Relaxed crystal structures

Fe3Co3Ga2 (Pmmm), relaxed in OFR2:
{"group": "Pmmm", "cell": {"a": 3.931, "b": 3.96, "c": 5.88}, "sites": [["Fe", "1a", 0, 0, 0], ["Fe", "2s", 0.5, 0, 0.2507], ["Co", "1c", 0, 0, 0.5], ["Co", "1f", 0.5, 0.5, 0], ["Co", "1h", 0.5, 0.5, 0.5], ["Ga", "2r", 0, 0.5, 0.2548]]}
